Relaxed structures from a DFT study of one Al atom on free-standing pristine monolayer GaS

They can include metastable forms and reference structures, such as a clean host or a free molecule. Learned potentials proposed many of the starting structures, and made any amorphous part.

A slab (AlGa32S32, net moment 1 μB), relaxed in r2SCAN+rVV10:
65
Lattice="14.3082 0 0 -7.1541 12.3913 0 0 0 19" pbc="T T F"
S 8.886 0.996 6.207
S 10.734 4.198 6.204
S 5.33 1.037 6.299
S 1.74 1.053 6.326
S 12.446 1.075 6.284
S -0.007 4.133 6.322
S 3.568 4.139 6.307
S 7.148 4.133 6.289
S -1.795 7.243 6.301
S 1.781 7.233 6.311
S 5.356 7.233 6.308
S 8.919 7.257 6.301
S -3.589 10.332 6.278
S -0.017 10.324 6.301
S 3.57 10.332 6.323
S 7.114 10.359 6.324
Ga 7.162 2.054 7.344
Ga 10.598 2.142 7.331
Ga 8.956 5.16 7.344
Ga -5.373 11.364 7.337
Ga -0.084 2.067 7.382
Ga 3.552 2.072 7.37
Ga -1.815 5.17 7.359
Ga 1.782 5.168 7.384
Ga 5.368 5.162 7.372
Ga -3.588 8.272 7.365
Ga -0.013 8.268 7.381
Ga 3.57 8.265 7.385
Ga 7.136 8.283 7.372
Ga -1.805 11.363 7.365
Ga 1.767 11.377 7.361
Ga 5.323 11.431 7.381
Ga 10.757 2.042 9.767
Ga -0.046 2.062 9.822
Ga 3.635 2.083 9.81
Ga 7.204 2.059 9.779
Ga 8.975 5.118 9.778
Ga -1.807 5.152 9.802
Ga 1.792 5.16 9.82
Ga 5.377 5.156 9.812
Ga 7.168 8.202 9.813
Ga -3.573 8.255 9.805
Ga 0 8.259 9.816
Ga 3.58 8.26 9.82
Ga -5.321 11.329 9.766
Ga -1.784 11.357 9.805
Ga 1.784 11.378 9.803
Ga 5.344 11.402 9.822
S 1.802 1.014 10.863
S 5.393 1.033 10.874
S 8.956 1.036 10.882
S -0.007 4.128 10.884
S 3.585 4.13 10.898
S 7.171 4.121 10.861
S 10.737 4.108 10.88
S -1.792 7.223 10.88
S 1.792 7.226 10.896
S 5.369 7.221 10.898
S 8.956 7.2 10.873
S -3.573 10.322 10.895
S 0 10.328 10.88
S 3.575 10.335 10.883
S 7.175 10.324 10.867
S 12.69 0.936 11.115
Al -6.948 12.274 12.796

A slab (AlGa32S32, net moment 1 μB), relaxed in r2SCAN+rVV10:
65
Lattice="14.3082 0 0 -7.1541 12.3913 0 0 0 19" pbc="T T F"
S 5.307 7.223 6.206
S 8.999 7.223 6.206
S 1.781 1.009 6.32
S 5.367 1.045 6.304
S 8.939 1.045 6.304
S 12.524 1.009 6.321
S -0.002 4.144 6.273
S 3.565 4.123 6.297
S 7.153 4.148 6.288
S 10.74 4.123 6.297
S -1.781 7.239 6.297
S 1.779 7.239 6.297
S -3.579 10.343 6.318
S -0.001 10.339 6.307
S 3.576 10.343 6.318
S 7.153 10.272 6.273
Ga -0.001 2.082 7.331
Ga 5.36 5.2 7.343
Ga 8.944 5.2 7.343
Ga 7.153 8.144 7.325
Ga 3.57 2.064 7.368
Ga 7.153 2.092 7.371
Ga 10.736 2.065 7.368
Ga -1.787 5.172 7.361
Ga 1.784 5.172 7.361
Ga -3.584 8.259 7.357
Ga -0.001 8.27 7.377
Ga 3.581 8.259 7.357
Ga -5.406 11.312 7.375
Ga 5.403 11.312 7.375
Ga -1.787 11.374 7.381
Ga 1.785 11.374 7.381
Ga -0.001 2.143 9.759
Ga 3.618 2.13 9.809
Ga 7.153 2.103 9.81
Ga 10.687 2.13 9.809
Ga -1.791 5.194 9.801
Ga 1.788 5.194 9.801
Ga 5.383 5.233 9.779
Ga 8.923 5.232 9.779
Ga -3.594 8.272 9.799
Ga -0.002 8.289 9.812
Ga 3.591 8.273 9.799
Ga 7.153 8.316 9.762
Ga -5.396 11.339 9.815
Ga 5.392 11.339 9.815
Ga -1.791 11.388 9.816
Ga 1.788 11.388 9.816
S 1.775 1.072 10.858
S 5.367 1.064 10.896
S 8.938 1.064 10.896
S 12.531 1.072 10.858
S -0.001 4.158 10.891
S 3.589 4.178 10.872
S 7.153 4.174 10.861
S 10.717 4.178 10.872
S -1.793 7.252 10.877
S 1.79 7.253 10.877
S 5.377 7.266 10.877
S 8.928 7.266 10.876
S -3.585 10.345 10.878
S 3.582 10.345 10.878
S -0.002 10.356 10.894
S 7.152 10.533 11.099
Al -0.002 0.286 12.794

A slab (AlGa32S32, net moment 1 μB), relaxed in r2SCAN+rVV10:
65
Lattice="14.3082 0 0 -7.1541 12.3913 0 0 0 19" pbc="T T F"
S 7.124 4.077 6.202
S 8.973 7.28 6.202
S 1.803 1.024 6.273
S 5.376 1.015 6.297
S 8.963 1.021 6.319
S 12.505 1.049 6.32
S -0.022 4.135 6.321
S 3.568 4.12 6.296
S 10.684 4.157 6.278
S -1.769 7.216 6.318
S 1.807 7.22 6.305
S 5.386 7.216 6.286
S -3.557 10.325 6.297
S 0.019 10.315 6.308
S 3.593 10.314 6.305
S 7.158 10.339 6.296
Ga 0.018 2.054 7.331
Ga 5.401 5.137 7.34
Ga 8.836 5.224 7.327
Ga 7.194 8.243 7.34
Ga 3.587 2.053 7.36
Ga 7.16 2.068 7.356
Ga 10.714 2.122 7.377
Ga -1.847 5.149 7.377
Ga 1.788 5.154 7.368
Ga 3.607 8.244 7.369
Ga -3.576 8.254 7.356
Ga 0.02 8.25 7.381
Ga 1.808 11.346 7.381
Ga -5.35 11.355 7.36
Ga -1.775 11.35 7.377
Ga 5.373 11.364 7.368
Ga 0.073 2.022 9.759
Ga 3.61 2.049 9.8
Ga 7.178 2.07 9.798
Ga 10.735 2.096 9.818
Ga -1.814 5.144 9.818
Ga 5.445 5.141 9.775
Ga 9 5.129 9.762
Ga 1.872 5.164 9.808
Ga -3.57 8.237 9.798
Ga 0.03 8.242 9.816
Ga 3.616 8.238 9.809
Ga 7.212 8.202 9.775
Ga -5.335 11.338 9.8
Ga -1.761 11.342 9.812
Ga 1.819 11.341 9.816
Ga 5.406 11.286 9.808
S 1.82 1.014 10.89
S 5.393 1.02 10.876
S 8.968 1.025 10.879
S 12.568 1.018 10.86
S 0.036 4.096 10.859
S 3.633 4.116 10.869
S 7.2 4.12 10.876
S -1.77 7.21 10.879
S 1.823 7.212 10.895
S 5.409 7.203 10.858
S 8.975 7.192 10.876
S -3.553 10.308 10.876
S 0.03 10.308 10.893
S 3.608 10.304 10.895
S 7.194 10.284 10.869
S 10.922 4.02 11.11
Al -1.534 2.953 12.798

A slab (AlGa32S32, net moment 1 μB), relaxed in r2SCAN+rVV10:
65
Lattice="14.3082 0 0 -7.1541 12.3913 0 0 0 19" pbc="T T F"
S 7.207 4.062 6.205
S 5.359 7.262 6.205
S 1.827 1.032 6.32
S 5.37 1.004 6.317
S 8.956 0.999 6.296
S 12.528 1.007 6.273
S 0.045 4.118 6.32
S 3.646 4.14 6.278
S 10.763 4.104 6.296
S -1.783 7.203 6.304
S 1.792 7.201 6.317
S 8.945 7.199 6.286
S -3.57 10.297 6.304
S 0.005 10.298 6.307
S 3.581 10.309 6.297
S 7.173 10.322 6.296
Ga 0.005 2.038 7.332
Ga 8.932 5.121 7.341
Ga 5.492 5.205 7.328
Ga 7.138 8.227 7.341
Ga 10.744 2.037 7.361
Ga 3.619 2.103 7.376
Ga 7.171 2.05 7.356
Ga -1.764 5.137 7.368
Ga 1.868 5.134 7.376
Ga -3.583 8.227 7.369
Ga 0.002 8.234 7.38
Ga 3.599 8.237 7.356
Ga -5.35 11.347 7.368
Ga -1.784 11.329 7.38
Ga 1.798 11.334 7.376
Ga 5.374 11.339 7.361
Ga -0.05 2.006 9.76
Ga 10.722 2.032 9.801
Ga 3.598 2.079 9.816
Ga 7.154 2.054 9.799
Ga -1.847 5.147 9.808
Ga 1.837 5.128 9.816
Ga 5.334 5.114 9.763
Ga 8.889 5.125 9.776
Ga -3.591 8.223 9.809
Ga -0.005 8.226 9.816
Ga 3.594 8.22 9.799
Ga 7.121 8.187 9.776
Ga -5.382 11.271 9.808
Ga -1.795 11.326 9.816
Ga 1.785 11.326 9.812
Ga 5.359 11.322 9.801
S 1.765 1.003 10.86
S 5.365 1.009 10.878
S 8.938 1.004 10.876
S 12.512 0.998 10.89
S -0.011 4.08 10.86
S 7.133 4.104 10.877
S 10.7 4.1 10.87
S -1.798 7.196 10.894
S 1.794 7.193 10.878
S 5.358 7.177 10.877
S 8.924 7.187 10.858
S -3.584 10.288 10.894
S -0.006 10.292 10.892
S 3.577 10.291 10.876
S 7.139 10.269 10.87
S 3.416 4.007 11.103
Al 1.567 2.938 12.795

A slab (AlGa32S32, net moment 1 μB), relaxed in r2SCAN+rVV10:
65
Lattice="14.3082 0 0 -7.1541 12.3913 0 0 0 19" pbc="T T F"
S -3.198 10.244 6.639
S 1.825 1.391 6.774
S 5.372 1.069 7.246
S 8.957 1.054 7.238
S 10.717 4.147 7.23
S 3.59 4.225 7.225
S 7.145 4.17 7.234
S 1.777 7.257 7.226
S 0.099 10.337 7.224
S 12.521 0.994 7.34
S -0.033 4.161 7.263
S -1.835 7.263 7.271
S 5.324 7.25 7.284
S 8.873 7.277 7.321
S 3.609 10.348 7.343
S 7.124 10.335 7.374
Ga -4.746 11.719 7.533
Ga 0.07 2.048 8.246
Ga 3.532 2.15 8.214
Ga -3.666 8.497 8.231
Ga -1.763 11.303 8.174
Ga 7.177 2.107 8.3
Ga 10.722 2.101 8.335
Ga -1.829 5.205 8.32
Ga 1.768 5.208 8.303
Ga 5.367 5.197 8.339
Ga 8.941 5.178 8.322
Ga -0.016 8.265 8.3
Ga 3.538 8.265 8.372
Ga 7.076 8.264 8.426
Ga 1.814 11.396 8.35
Ga 5.379 11.345 8.48
Ga -5.648 10.512 9.278
Ga 0.014 2.026 10.717
Ga 3.486 2.028 10.675
Ga 7.148 2.096 10.731
Ga -1.838 5.177 10.744
Ga 1.752 5.179 10.737
Ga -0.03 8.261 10.735
Ga -3.613 8.367 10.709
Ga -1.9 11.333 10.655
Ga 10.689 2.094 10.773
Ga 5.332 5.163 10.77
Ga 8.915 5.171 10.758
Ga 3.517 8.246 10.816
Ga 1.738 11.388 10.773
Ga 7.074 8.335 10.899
Ga 5.338 11.312 10.938
Al -5.586 11.263 11.531
S 5.312 1.025 11.686
S 12.505 1.071 11.823
S -0.035 4.112 11.765
S 3.528 4.087 11.774
S 7.125 4.139 11.841
S -1.83 7.249 11.787
S 8.936 7.267 11.78
S -0.087 10.351 11.763
S 8.902 1.058 11.853
S 10.697 4.153 11.855
S 1.721 7.216 11.861
S 5.281 7.184 11.903
S 3.466 10.319 11.897
S 1.752 1.094 11.973
S -3.546 10.327 12.01
S 6.878 10.214 12.361

A slab (AlGa32S32, net moment 1 μB), relaxed in r2SCAN+rVV10:
65
Lattice="14.3082 0 0 -7.1541 12.3913 0 0 0 19" pbc="T T F"
S 5.365 1.049 6.443
S 8.94 1.049 6.443
S 1.791 1.093 6.373
S 12.514 1.093 6.373
S 3.592 4.185 6.444
S 10.714 4.185 6.444
S -3.558 10.315 6.411
S -0.001 10.334 6.441
S 3.556 10.315 6.411
S -0.001 4.175 6.468
S 7.153 4.161 6.45
S -1.809 7.255 6.481
S 1.806 7.255 6.481
S 5.454 7.313 6.724
S 8.852 7.313 6.724
S 7.153 10.329 6.673
Ga -0.002 2.086 7.484
Ga 3.573 2.103 7.487
Ga 7.153 2.089 7.515
Ga 10.732 2.103 7.487
Ga -1.805 5.19 7.543
Ga 1.802 5.19 7.543
Ga -0.001 8.279 7.537
Ga -5.281 11.445 7.474
Ga -1.792 11.365 7.507
Ga 1.79 11.365 7.507
Ga 5.279 11.445 7.474
Ga 5.38 5.156 7.579
Ga 8.926 5.156 7.579
Ga -3.563 8.305 7.602
Ga 3.56 8.305 7.602
Ga 7.153 8.379 7.982
Ga -0.002 2.081 9.926
Ga 3.585 2.098 9.93
Ga 10.72 2.098 9.93
Ga -1.779 11.354 9.949
Ga 1.776 11.355 9.949
Ga -5.173 11.462 9.878
Ga 5.17 11.462 9.878
Ga 7.153 2.07 9.955
Ga 5.347 5.083 9.997
Ga 8.958 5.083 9.997
Ga -1.801 5.174 9.982
Ga 1.798 5.174 9.982
Ga -3.555 8.275 10.035
Ga -0.002 8.266 9.977
Ga 3.552 8.275 10.035
Ga 7.153 8.151 10.539
S 5.357 1.036 11.004
S 8.949 1.036 11.004
S 1.807 1.1 11.029
S 12.498 1.1 11.029
S -0.002 4.13 11.018
S -0.001 10.338 11.039
S 3.552 4.1 11.07
S 7.153 4.095 11.087
S 10.753 4.1 11.07
S 5.217 7.068 11.143
S 9.089 7.068 11.143
S -1.763 7.229 11.075
S 1.76 7.229 11.075
S -3.533 10.353 11.092
S 3.53 10.353 11.092
Al 7.153 10.813 11.189
S 7.153 9.294 12.627

A slab (AlGa32S32, net moment 1 μB), relaxed in r2SCAN+rVV10:
65
Lattice="14.3082 0 0 -7.1541 12.3913 0 0 0 19" pbc="T T F"
S 1.825 1.098 7.137
S 3.575 4.186 7.12
S -3.476 10.278 7.103
S 0.05 10.269 7.104
S 3.469 10.254 7.128
S 5.399 1.037 7.217
S 8.948 1.009 7.212
S 12.477 1.007 7.195
S -0.024 4.062 7.234
S 7.149 4.148 7.207
S 10.711 4.124 7.195
S -1.826 7.201 7.241
S 1.746 7.18 7.226
S 5.298 7.194 7.156
S 8.914 7.233 7.198
S 7.061 10.28 7.559
Ga 3.611 2.171 8.249
Ga -1.67 11.306 8.24
Ga -0.005 1.948 8.309
Ga 7.179 2.08 8.268
Ga 10.716 2.073 8.284
Ga -1.799 5.122 8.287
Ga 1.769 5.107 8.276
Ga 5.33 5.157 8.266
Ga 8.943 5.169 8.28
Ga 7.069 8.088 8.314
Ga 3.534 8.224 8.28
Ga -3.617 8.281 8.282
Ga -0.026 8.251 8.273
Ga 1.746 11.315 8.264
Ga 5.092 11.378 8.284
Ga -4.374 11.882 8.453
Al 7.468 11.198 9.581
Ga -0.014 1.934 10.73
Ga 3.607 2.135 10.686
Ga 7.172 2.076 10.695
Ga 10.709 2.073 10.728
Ga -1.803 5.117 10.719
Ga 1.767 5.098 10.719
Ga 5.316 5.141 10.716
Ga 8.936 5.166 10.725
Ga 7.04 8.069 10.734
Ga 3.522 8.219 10.738
Ga -3.623 8.26 10.724
Ga -0.034 8.255 10.715
Ga -1.714 11.322 10.68
Ga 1.719 11.311 10.718
Ga -4.739 11.68 10.737
Ga 5.047 11.373 10.764
S 6.921 10.214 11.581
S 5.381 1.023 11.715
S 8.928 1.006 11.771
S 12.457 1.01 11.845
S -0.026 4.066 11.776
S 7.137 4.133 11.775
S 10.704 4.124 11.814
S 3.571 4.153 11.842
S -1.826 7.2 11.761
S 1.728 7.172 11.77
S 8.909 7.225 11.825
S 1.863 1.142 11.896
S 5.267 7.152 11.86
S 3.408 10.248 11.889
S -3.439 10.277 11.896
S 0.007 10.283 11.851

A slab (AlGa32S32, net moment 1 μB), relaxed in r2SCAN+rVV10:
65
Lattice="14.3082 0 0 -7.1541 12.3913 0 0 0 19" pbc="T T F"
S 9.205 7.007 6.882
S 7.495 10.021 6.934
S 5.276 7.171 7.004
S 3.563 4.085 7.115
S 7.179 4.107 7.144
S -3.43 10.311 7.122
S 1.768 1.001 7.218
S 5.389 1.024 7.168
S 10.813 4.04 7.16
S 0.029 4.066 7.232
S -1.682 7.184 7.153
S 1.832 7.234 7.209
S 0.042 10.327 7.186
S 3.554 10.395 7.249
S 8.978 1.025 7.299
S 12.516 0.979 7.282
Ga 7.318 7.878 7.798
Ga -3.514 8.201 8.122
Ga -5.246 11.272 8.102
Ga 3.597 2.052 8.232
Ga 1.823 5.145 8.241
Ga 5.357 5.139 8.165
Ga 9.028 5.089 8.18
Ga -0.025 2.01 8.349
Ga 7.156 2.069 8.269
Ga -1.761 5.127 8.257
Ga 0.045 8.269 8.266
Ga 3.63 8.314 8.25
Ga -1.713 11.36 8.26
Ga 10.778 2.059 8.366
Ga 1.77 11.346 8.36
Ga 4.955 11.568 8.651
Al 6.861 10.214 9.246
Ga 7.154 7.877 10.259
Ga 5.352 5.155 10.604
Ga 8.954 5.19 10.616
Ga -3.599 8.272 10.564
Ga 3.599 2.11 10.667
Ga 7.148 2.078 10.701
Ga -1.803 5.195 10.697
Ga 1.809 5.189 10.671
Ga -0.002 8.299 10.701
Ga 3.603 8.336 10.697
Ga -5.411 11.442 10.663
Ga -1.799 11.384 10.692
Ga -0.058 2.108 10.798
Ga 10.735 2.169 10.807
Ga 1.742 11.345 10.804
Ga 4.968 11.72 11.058
S 5.431 7.24 11.629
S 8.896 7.293 11.62
S 6.984 10.582 11.645
S 1.814 1.075 11.736
S 7.155 4.176 11.698
S -1.827 7.281 11.716
S 1.809 7.251 11.733
S -3.651 10.331 11.658
S 5.351 1.053 11.774
S 8.925 1.066 11.807
S 0.018 4.21 11.776
S 3.592 4.157 11.752
S 10.696 4.257 11.819
S -0.085 10.329 11.838
S 3.425 10.265 12.017
S 12.478 1.343 12.118
